Relaxed structures from a DFT study of Ga on Rh's site at the intrinsic stacking fault on (111) in Rh (Fm-3m)

They can include metastable forms and reference structures, such as a clean host or a free molecule. Learned potentials proposed many of the starting structures, and made any amorphous part.

A guest at one site (GaRh131), relaxed in r2SCAN:
132
Lattice="8.0634 -4.6554 0 0 9.3109 0 0 0 24.1441" pbc="T T T"
Rh 4.032 -2.327 -0.001
Rh 6.719 -2.328 -0.002
Rh 0 0 -0.002
Rh 2.687 0 -0.002
Rh 5.375 -0.001 -0.001
Rh 1.344 2.327 -0.002
Rh 4.032 2.328 -0.002
Rh 6.719 2.328 -0.001
Rh 0.001 4.655 -0.001
Rh 2.687 4.655 -0.001
Rh 5.376 4.655 -0.001
Rh 1.344 6.983 -0.002
Rh 5.375 -3.103 2.192
Rh 1.344 -0.776 2.193
Rh 4.034 -0.777 2.195
Rh 6.719 -0.776 2.192
Rh 0 1.552 2.193
Rh 2.688 1.552 2.193
Rh 5.376 1.553 2.192
Rh 1.344 3.882 2.195
Rh 4.033 3.879 2.192
Rh 6.717 3.878 2.195
Rh 0 6.207 2.192
Rh 2.687 6.207 2.192
Rh 6.72 -3.881 4.384
Rh 2.689 -1.551 4.384
Rh 5.379 -1.554 4.391
Rh 1.344 0.776 4.393
Rh 4.031 0.775 4.384
Rh 6.72 0.776 4.386
Rh 0.001 3.104 4.384
Rh 2.686 3.104 4.384
Rh 5.373 3.102 4.391
Rh 1.344 5.435 4.391
Rh 4.032 5.431 4.386
Rh -0.001 7.76 4.384
Rh 6.713 -2.324 6.575
Rh 0.001 0 6.587
Rh 2.687 0 6.587
Rh 5.374 0.002 6.585
Rh 8.062 -0.003 6.585
Rh 1.344 2.327 6.587
Rh 4.038 2.331 6.575
Rh 6.722 2.328 6.585
Rh 2.689 4.653 6.585
Rh 5.377 4.658 6.585
Rh 1.344 6.976 6.575
Rh 4.029 6.983 6.585
Rh 5.378 -3.101 8.779
Rh 1.344 -0.772 8.78
Rh 4.03 -0.775 8.775
Rh 6.719 -0.779 8.779
Rh 0.003 1.55 8.78
Rh 2.685 1.55 8.78
Rh 5.373 1.554 8.779
Rh 1.344 3.877 8.775
Rh 4.033 3.877 8.779
Rh 6.722 3.881 8.775
Rh 0.003 6.208 8.779
Rh 2.685 6.208 8.779
Rh 5.378 -1.553 10.968
Rh 2.693 -1.544 10.966
Ga 1.344 0.776 10.978
Rh 4.027 0.767 10.966
Rh 6.72 0.776 10.967
Rh 0.01 3.104 10.966
Rh 2.678 3.104 10.966
Rh 5.373 3.102 10.968
Rh 8.058 3.112 10.966
Rh 1.344 5.434 10.968
Rh 4.032 5.431 10.967
Rh 6.724 5.423 10.966
Rh 5.379 -3.103 13.175
Rh 8.061 -3.102 13.164
Rh 4.036 -0.778 13.179
Rh 6.721 -0.779 13.175
Rh 2.69 1.553 13.164
Rh 5.372 1.552 13.175
Rh 1.344 3.885 13.179
Rh 4.03 3.876 13.175
Rh 6.715 3.877 13.179
Rh 0.002 6.21 13.175
Rh 2.686 6.21 13.175
Rh 1.344 8.533 13.164
Rh 6.721 -3.881 15.366
Rh 2.688 -1.55 15.366
Rh 5.376 -1.552 15.366
Rh 1.344 0.776 15.351
Rh 4.031 0.775 15.366
Rh 6.72 0.776 15.365
Rh 0.002 3.103 15.366
Rh 2.686 3.103 15.366
Rh 5.375 3.103 15.366
Rh 1.344 5.432 15.366
Rh 4.032 5.431 15.365
Rh -0.001 7.761 15.366
Rh 4.031 -2.327 17.556
Rh 6.719 -2.327 17.558
Rh 0.002 0.001 17.555
Rh 2.686 0.001 17.555
Rh 5.375 0 17.556
Rh 1.344 2.326 17.555
Rh 4.032 2.328 17.558
Rh 6.72 2.328 17.556
Rh 0.001 4.655 17.556
Rh 2.687 4.655 17.556
Rh 5.376 4.655 17.556
Rh 1.344 6.982 17.558
Rh 5.375 -3.103 19.753
Rh 1.344 -0.775 19.755
Rh 4.032 -0.776 19.753
Rh 6.719 -0.776 19.753
Rh 0 1.552 19.755
Rh 2.687 1.552 19.755
Rh 5.376 1.552 19.753
Rh 1.344 3.88 19.753
Rh 4.032 3.88 19.753
Rh 6.719 3.88 19.753
Rh 0 6.207 19.753
Rh 2.688 6.207 19.753
Rh 6.719 -3.88 21.948
Rh 2.688 -1.552 21.948
Rh 5.375 -1.551 21.948
Rh 1.344 0.776 21.949
Rh 4.032 0.776 21.948
Rh 6.72 0.776 21.948
Rh 0 3.104 21.948
Rh 2.688 3.104 21.948
Rh 5.377 3.104 21.948
Rh 1.344 5.43 21.948
Rh 4.032 5.431 21.948
Rh 0 7.759 21.948

A guest at one site (GaRh131), relaxed in r2SCAN:
132
Lattice="8.0634 -4.6554 0 0 9.3109 0 0 0 24.1441" pbc="T T T"
Rh 4.031 -2.328 -0.002
Rh 6.72 -2.327 -0.002
Rh 2.688 0.001 -0.002
Rh 5.377 -0.001 0
Rh 1.344 2.327 -0.002
Rh 4.031 2.327 -0.002
Rh 6.719 2.328 -0.002
Rh 0 4.655 -0.002
Rh 2.688 4.657 0
Rh 5.376 4.655 -0.002
Rh 8.062 4.655 0
Rh 1.344 6.983 -0.002
Rh 5.376 -3.104 2.192
Rh 1.342 -0.776 2.189
Rh 4.033 -0.776 2.189
Rh 6.723 -0.778 2.198
Rh -0.001 1.551 2.189
Rh 2.688 1.552 2.195
Rh 5.376 1.551 2.189
Rh 1.345 3.881 2.189
Rh 4.031 3.881 2.189
Rh 6.716 3.878 2.198
Rh 0 6.207 2.192
Rh 2.688 6.211 2.198
Rh 6.723 -3.876 4.388
Rh 5.371 -1.551 4.388
Rh 8.059 -1.549 4.378
Rh 1.346 0.777 4.385
Rh 4.03 0.777 4.385
Rh 6.716 0.779 4.388
Rh 2.688 3.102 4.385
Rh 5.38 3.106 4.378
Rh 1.343 5.427 4.388
Rh 4.033 5.427 4.388
Rh 0.005 7.76 4.388
Rh 2.688 7.754 4.378
Rh 6.718 -2.324 6.586
Rh 0.002 0.001 6.587
Rh 2.688 -0.001 6.58
Rh 5.373 0.001 6.587
Rh 8.06 -0.001 6.586
Rh 1.343 2.328 6.58
Rh 4.033 2.328 6.58
Rh 6.721 2.332 6.586
Rh 2.688 4.653 6.587
Rh 5.38 4.655 6.586
Rh 1.347 6.98 6.586
Rh 4.029 6.98 6.586
Rh 5.376 -3.104 8.777
Rh 1.349 -0.768 8.777
Rh 4.026 -0.768 8.777
Rh 6.72 -0.776 8.779
Rh 0.009 1.553 8.777
Ga 2.688 1.552 8.772
Rh 5.366 1.553 8.777
Rh 1.348 3.871 8.777
Rh 4.028 3.871 8.777
Rh 6.719 3.879 8.779
Rh 0 6.207 8.777
Rh 2.688 6.208 8.779
Rh 6.722 -3.881 10.966
Rh 8.061 -1.551 10.967
Rh 5.376 -1.549 10.966
Rh 1.348 0.778 10.962
Rh 4.028 0.778 10.962
Rh 6.717 0.774 10.966
Rh 2.688 3.099 10.962
Rh 5.378 3.105 10.967
Rh 1.347 5.43 10.966
Rh 4.029 5.43 10.966
Rh -0.001 7.762 10.966
Rh 2.688 7.757 10.967
Rh 5.376 -3.104 13.176
Rh 1.344 -0.777 13.177
Rh 4.032 -0.777 13.177
Rh 6.718 -0.775 13.177
Rh -0.001 1.552 13.177
Rh 2.688 1.552 13.165
Rh 5.376 1.552 13.177
Rh 1.343 3.88 13.177
Rh 4.033 3.88 13.177
Rh 6.721 3.88 13.177
Rh 0 6.207 13.176
Rh 2.688 6.206 13.177
Rh 6.72 -3.879 15.364
Rh 2.688 -1.552 15.369
Rh 5.375 -1.552 15.364
Rh 1.344 0.776 15.364
Rh 4.031 0.776 15.364
Rh 6.72 0.777 15.364
Rh 0 3.104 15.369
Rh 2.688 3.103 15.364
Rh 5.376 3.104 15.369
Rh 1.343 5.431 15.364
Rh 4.033 5.431 15.364
Rh 0.001 7.759 15.364
Rh 4.031 -2.327 17.557
Rh 6.72 -2.328 17.557
Rh 0 0 17.555
Rh 2.688 0.001 17.557
Rh 5.375 0 17.555
Rh 1.345 2.327 17.557
Rh 4.031 2.327 17.557
Rh 6.719 2.328 17.557
Rh 0.001 4.655 17.557
Rh 2.688 4.655 17.555
Rh 5.375 4.655 17.557
Rh 1.344 6.984 17.557
Rh 5.376 -3.104 19.754
Rh 1.344 -0.777 19.754
Rh 4.032 -0.777 19.754
Rh 6.719 -0.776 19.755
Rh -0.001 1.552 19.754
Rh 2.688 1.552 19.754
Rh 5.376 1.552 19.754
Rh 1.343 3.88 19.754
Rh 4.032 3.88 19.754
Rh 6.72 3.88 19.755
Rh 0 6.207 19.754
Rh 2.688 6.206 19.755
Rh 6.72 -3.88 21.949
Rh 2.688 -1.552 21.949
Rh 5.375 -1.551 21.949
Rh 1.344 0.776 21.946
Rh 4.031 0.776 21.946
Rh 6.719 0.776 21.949
Rh 0 3.104 21.949
Rh 2.688 3.103 21.946
Rh 5.376 3.104 21.949
Rh 1.344 5.431 21.949
Rh 4.031 5.431 21.949
Rh 0 7.76 21.949

A guest at one site (GaRh131), relaxed in r2SCAN:
132
Lattice="8.0634 -4.6554 0 0 9.3109 0 0 0 24.1441" pbc="T T T"
Rh 4.035 -2.33 0.004
Rh 0 0 0.001
Rh 4.029 2.326 0.004
Rh 0 4.659 0.004
Rh 5.372 -3.101 2.184
Rh 1.343 -0.775 2.19
Rh 4.029 -0.772 2.193
Rh 6.717 -0.781 2.193
Rh 0 1.55 2.19
Rh 2.691 1.554 2.184
Rh 5.381 1.552 2.193
Rh 1.346 3.875 2.193
Rh 4.035 3.884 2.193
Rh 6.721 3.88 2.19
Rh 0 6.203 2.184
Rh 2.683 6.208 2.193
Rh 6.721 -3.88 4.383
Rh 2.686 -1.551 4.388
Rh 5.372 -1.554 4.388
Rh 1.343 0.775 4.383
Rh 4.032 0.78 4.388
Rh 6.723 0.773 4.388
Rh 0 3.101 4.388
Rh 2.692 3.102 4.388
Rh 5.378 3.105 4.388
Rh 1.34 5.429 4.388
Rh 4.031 5.436 4.388
Rh 0 7.761 4.383
Rh 4.031 -2.327 6.584
Rh 6.722 -2.333 6.584
Ga 0 0 6.578
Rh 2.682 0 6.584
Rh 5.376 0 6.584
Rh 1.341 2.323 6.584
Rh 4.032 2.328 6.584
Rh 6.723 2.333 6.584
Rh 0 4.655 6.584
Rh 2.688 4.655 6.584
Rh 5.381 4.656 6.584
Rh 1.341 6.988 6.584
Rh 5.377 -3.104 8.773
Rh 1.339 -0.773 8.777
Rh 4.031 -0.78 8.774
Rh 6.724 -0.774 8.774
Rh 0 1.546 8.777
Rh 2.687 1.551 8.773
Rh 5.372 1.554 8.774
Rh 1.34 3.881 8.774
Rh 4.032 3.875 8.774
Rh 6.724 3.882 8.777
Rh 0 6.209 8.773
Rh 2.692 6.21 8.774
Rh 6.719 -3.879 10.969
Rh 2.689 -1.553 10.975
Rh 5.379 -1.552 10.963
Rh 1.344 0.776 10.969
Rh 4.03 0.773 10.963
Rh 6.718 0.779 10.963
Rh 0 3.105 10.975
Rh 2.685 3.103 10.963
Rh 5.374 3.103 10.975
Rh 1.345 5.434 10.963
Rh 4.033 5.429 10.963
Rh 0 7.759 10.969
Rh 5.373 -3.102 13.179
Rh 1.345 -0.776 13.177
Rh 4.03 -0.776 13.175
Rh 6.72 -0.777 13.175
Rh 0 1.553 13.177
Rh 2.69 1.553 13.179
Rh 5.376 1.553 13.175
Rh 1.343 3.878 13.175
Rh 4.033 3.879 13.175
Rh 6.719 3.879 13.177
Rh 0 6.204 13.179
Rh 2.687 6.208 13.175
Rh 6.719 -3.879 15.365
Rh 2.689 -1.552 15.366
Rh 5.377 -1.552 15.365
Rh 1.344 0.776 15.365
Rh 4.032 0.775 15.365
Rh 6.719 0.777 15.365
Rh 0 3.105 15.366
Rh 2.687 3.104 15.365
Rh 5.374 3.103 15.366
Rh 1.345 5.432 15.365
Rh 4.032 5.43 15.365
Rh 0 7.759 15.365
Rh 4.032 -2.328 17.558
Rh 6.719 -2.328 17.557
Rh 0 0 17.556
Rh 2.687 0 17.557
Rh 5.376 0 17.557
Rh 1.344 2.327 17.557
Rh 4.032 2.328 17.558
Rh 6.72 2.328 17.557
Rh 0 4.655 17.558
Rh 2.688 4.655 17.557
Rh 5.376 4.656 17.557
Rh 1.343 6.983 17.557
Rh 5.376 -3.104 19.755
Rh 1.344 -0.776 19.752
Rh 4.032 -0.776 19.755
Rh 6.72 -0.776 19.755
Rh 0 1.552 19.752
Rh 2.688 1.552 19.755
Rh 5.376 1.552 19.755
Rh 1.344 3.88 19.755
Rh 4.032 3.879 19.755
Rh 6.72 3.88 19.752
Rh 0 6.207 19.755
Rh 2.688 6.207 19.755
Rh 6.72 -3.88 21.948
Rh 2.689 -1.552 21.95
Rh 5.375 -1.552 21.948
Rh 1.343 0.776 21.948
Rh 4.032 0.776 21.948
Rh 6.72 0.775 21.948
Rh 0 3.104 21.95
Rh 2.688 3.104 21.948
Rh 5.375 3.103 21.95
Rh 1.344 5.431 21.948
Rh 4.031 5.432 21.948
Rh 0 7.76 21.948
Rh 6.72 -2.327 24.139
Rh 2.688 -0.001 24.139
Rh 5.376 0 24.142
Rh 1.343 2.328 24.139
Rh 6.719 2.328 24.139
Rh 2.688 4.655 24.142
Rh 5.375 4.655 24.139
Rh 1.345 6.983 24.139

A guest at one site (GaRh131), relaxed in r2SCAN:
132
Lattice="8.0634 -4.6554 0 0 9.3109 0 0 0 24.1441" pbc="T T T"
Rh 6.719 -2.324 0
Rh 0.002 0.001 0.001
Rh 5.374 0.001 0.001
Rh 8.06 -0.002 0
Rh 6.72 2.332 0
Rh 2.688 4.653 0.001
Rh 5.379 4.654 0
Rh 1.347 6.981 0
Rh 4.028 6.981 0
Rh 5.376 -3.104 2.192
Rh 1.347 -0.77 2.192
Rh 4.028 -0.77 2.192
Rh 6.72 -0.776 2.192
Rh 0.007 1.552 2.192
Ga 2.688 1.552 2.193
Rh 5.369 1.552 2.192
Rh 1.347 3.874 2.192
Rh 4.028 3.874 2.192
Rh 6.719 3.879 2.192
Rh 0 6.207 2.192
Rh 2.688 6.207 2.192
Rh 5.38 -1.55 4.385
Rh 2.688 -1.55 4.384
Rh 1.345 0.777 4.39
Rh 4.03 0.777 4.39
Rh 6.72 0.771 4.385
Rh 0.002 3.102 4.384
Rh 2.688 3.102 4.39
Rh 5.374 3.102 4.384
Rh 8.059 3.105 4.385
Rh 1.347 5.434 4.385
Rh 4.028 5.434 4.385
Rh 6.719 5.427 4.385
Rh 4.034 -2.322 6.583
Rh 6.723 -2.332 6.583
Rh 2.688 0.001 6.585
Rh 5.379 -0.002 6.593
Rh 1.345 2.327 6.585
Rh 4.031 2.327 6.585
Rh 6.716 2.323 6.583
Rh 0.006 4.655 6.583
Rh 2.688 4.659 6.593
Rh 5.37 4.655 6.583
Rh 8.06 4.653 6.593
Rh 1.342 6.988 6.583
Rh 5.376 -3.104 8.777
Rh 1.345 -0.777 8.78
Rh 4.031 -0.777 8.78
Rh 6.717 -0.774 8.771
Rh -0.001 1.553 8.78
Rh 2.688 1.552 8.772
Rh 5.376 1.553 8.78
Rh 1.343 3.879 8.78
Rh 4.033 3.879 8.78
Rh 6.722 3.881 8.771
Rh 0 6.207 8.777
Rh 2.688 6.204 8.771
Rh 6.72 -3.88 10.966
Rh 2.688 -1.552 10.963
Rh 5.376 -1.552 10.966
Rh 1.344 0.776 10.965
Rh 4.031 0.776 10.965
Rh 6.719 0.776 10.966
Rh 0 3.104 10.963
Rh 2.688 3.103 10.965
Rh 5.376 3.104 10.963
Rh 1.344 5.431 10.966
Rh 4.032 5.431 10.966
Rh 0 7.759 10.966
Rh 5.376 -3.104 13.174
Rh 1.344 -0.776 13.176
Rh 4.032 -0.776 13.176
Rh 6.719 -0.776 13.177
Rh 0 1.552 13.176
Rh 2.688 1.552 13.173
Rh 5.376 1.552 13.176
Rh 1.344 3.88 13.176
Rh 4.032 3.88 13.176
Rh 6.72 3.88 13.177
Rh 0 6.207 13.174
Rh 2.688 6.207 13.177
Rh 6.719 -3.88 15.366
Rh 2.688 -1.552 15.365
Rh 5.376 -1.552 15.366
Rh 1.344 0.776 15.363
Rh 4.031 0.776 15.363
Rh 6.72 0.776 15.366
Rh 0 3.104 15.365
Rh 2.688 3.103 15.363
Rh 5.376 3.104 15.365
Rh 1.344 5.432 15.366
Rh 4.032 5.432 15.366
Rh 0 7.759 15.366
Rh 4.031 -2.328 17.556
Rh 6.72 -2.327 17.556
Rh 0 0 17.558
Rh 2.688 0 17.556
Rh 5.376 0 17.558
Rh 1.344 2.328 17.556
Rh 4.031 2.328 17.556
Rh 6.719 2.328 17.556
Rh 0 4.655 17.556
Rh 2.688 4.656 17.558
Rh 5.376 4.655 17.556
Rh 1.344 6.983 17.556
Rh 5.376 -3.104 19.753
Rh 1.343 -0.776 19.751
Rh 4.033 -0.776 19.751
Rh 6.722 -0.777 19.759
Rh -0.001 1.551 19.751
Rh 2.688 1.552 19.757
Rh 5.376 1.551 19.751
Rh 1.344 3.88 19.751
Rh 4.031 3.88 19.751
Rh 6.717 3.878 19.759
Rh 0 6.207 19.753
Rh 2.688 6.21 19.759
Rh 6.723 -3.876 21.95
Rh 5.37 -1.551 21.95
Rh 8.059 -1.549 21.94
Rh 1.346 0.777 21.947
Rh 4.03 0.777 21.947
Rh 6.716 0.78 21.95
Rh 2.688 3.102 21.947
Rh 5.38 3.106 21.94
Rh 1.342 5.426 21.95
Rh 4.033 5.426 21.95
Rh 0.005 7.76 21.95
Rh 2.688 7.754 21.94
Rh 2.688 0.002 24.14
Rh 1.346 2.327 24.14
Rh 4.03 2.327 24.14

A guest at one site (GaRh131), relaxed in r2SCAN:
132
Lattice="8.0634 -4.6554 0 0 9.3109 0 0 0 24.1441" pbc="T T T"
Rh 4.032 -2.328 -0.002
Rh 6.722 -2.333 -0.002
Ga 0 0 -0.002
Rh 2.682 0 -0.002
Rh 5.376 0 -0.002
Rh 1.341 2.323 -0.002
Rh 4.032 2.328 -0.002
Rh 6.722 2.333 -0.002
Rh 0 4.655 -0.002
Rh 2.688 4.655 -0.002
Rh 5.382 4.655 -0.002
Rh 1.341 6.988 -0.002
Rh 5.378 -3.105 2.19
Rh 1.342 -0.775 2.196
Rh 4.032 -0.78 2.191
Rh 6.723 -0.774 2.191
Rh 0 1.549 2.196
Rh 2.686 1.55 2.19
Rh 5.372 1.554 2.191
Rh 1.34 3.882 2.191
Rh 4.032 3.875 2.191
Rh 6.722 3.881 2.196
Rh 0 6.21 2.19
Rh 2.692 6.209 2.191
Rh 6.721 -3.88 4.389
Rh 2.693 -1.555 4.396
Rh 5.381 -1.553 4.385
Rh 1.343 0.775 4.389
Rh 4.028 0.772 4.385
Rh 6.718 0.781 4.385
Rh 0 3.11 4.396
Rh 2.682 3.102 4.385
Rh 5.37 3.1 4.396
Rh 1.346 5.437 4.385
Rh 4.035 5.427 4.385
Rh 0 7.761 4.389
Rh 4.028 -2.326 6.579
Rh 6.719 -2.328 6.588
Rh 0 0 6.581
Rh 2.688 0.001 6.588
Rh 5.376 0 6.585
Rh 1.345 2.327 6.588
Rh 4.035 2.33 6.579
Rh 6.72 2.327 6.588
Rh 0 4.652 6.579
Rh 2.688 4.655 6.585
Rh 5.375 4.656 6.588
Rh 1.343 6.983 6.588
Rh 5.373 -3.102 8.774
Rh 1.343 -0.776 8.776
Rh 4.032 -0.776 8.777
Rh 6.72 -0.776 8.777
Rh 0 1.551 8.776
Rh 2.69 1.553 8.774
Rh 5.375 1.552 8.777
Rh 1.344 3.88 8.777
Rh 4.032 3.879 8.777
Rh 6.72 3.88 8.776
Rh 0 6.205 8.774
Rh 2.688 6.207 8.777
Rh 6.72 -3.88 10.966
Rh 2.687 -1.552 10.965
Rh 5.375 -1.552 10.965
Rh 1.343 0.776 10.966
Rh 4.031 0.776 10.965
Rh 6.72 0.776 10.965
Rh 0 3.103 10.965
Rh 2.688 3.103 10.965
Rh 5.376 3.104 10.965
Rh 1.343 5.431 10.965
Rh 4.032 5.432 10.965
Rh 0 7.76 10.966
Rh 5.376 -3.104 13.176
Rh 1.343 -0.776 13.175
Rh 4.031 -0.776 13.176
Rh 6.72 -0.776 13.176
Rh 0 1.551 13.175
Rh 2.687 1.552 13.176
Rh 5.375 1.552 13.176
Rh 1.343 3.879 13.176
Rh 4.032 3.879 13.176
Rh 6.72 3.88 13.175
Rh 0 6.208 13.176
Rh 2.688 6.208 13.176
Rh 6.72 -3.88 15.365
Rh 2.69 -1.553 15.367
Rh 5.375 -1.552 15.364
Rh 1.343 0.776 15.365
Rh 4.032 0.776 15.364
Rh 6.72 0.776 15.364
Rh 0 3.106 15.367
Rh 2.688 3.104 15.364
Rh 5.373 3.102 15.367
Rh 1.344 5.431 15.364
Rh 4.032 5.432 15.364
Rh 0 7.76 15.365
Rh 4.035 -2.33 17.562
Rh 6.72 -2.327 17.553
Rh 0 0 17.56
Rh 2.688 -0.001 17.553
Rh 5.376 0 17.556
Rh 1.343 2.328 17.553
Rh 4.028 2.326 17.562
Rh 6.719 2.328 17.553
Rh 0 4.659 17.562
Rh 2.688 4.655 17.556
Rh 5.375 4.655 17.553
Rh 1.345 6.983 17.553
Rh 5.37 -3.1 19.745
Rh 2.693 1.555 19.745
Rh 0 6.201 19.745
Rh 1.343 -0.775 19.752
Rh 4.028 -0.772 19.755
Rh 6.718 -0.781 19.755
Rh 0 1.55 19.752
Rh 5.381 1.553 19.755
Rh 1.346 3.874 19.755
Rh 4.035 3.884 19.755
Rh 6.721 3.88 19.752
Rh 2.682 6.208 19.755
Rh 6.722 -3.881 21.945
Rh 5.372 -1.554 21.95
Rh 1.342 0.775 21.945
Rh 4.032 0.78 21.95
Rh 6.723 0.774 21.95
Rh 2.692 3.101 21.95
Rh 1.34 5.429 21.95
Rh 4.032 5.436 21.95
Rh 0 7.762 21.945
Rh 2.686 -1.55 21.951
Rh 0 3.101 21.951
Rh 5.378 3.105 21.951
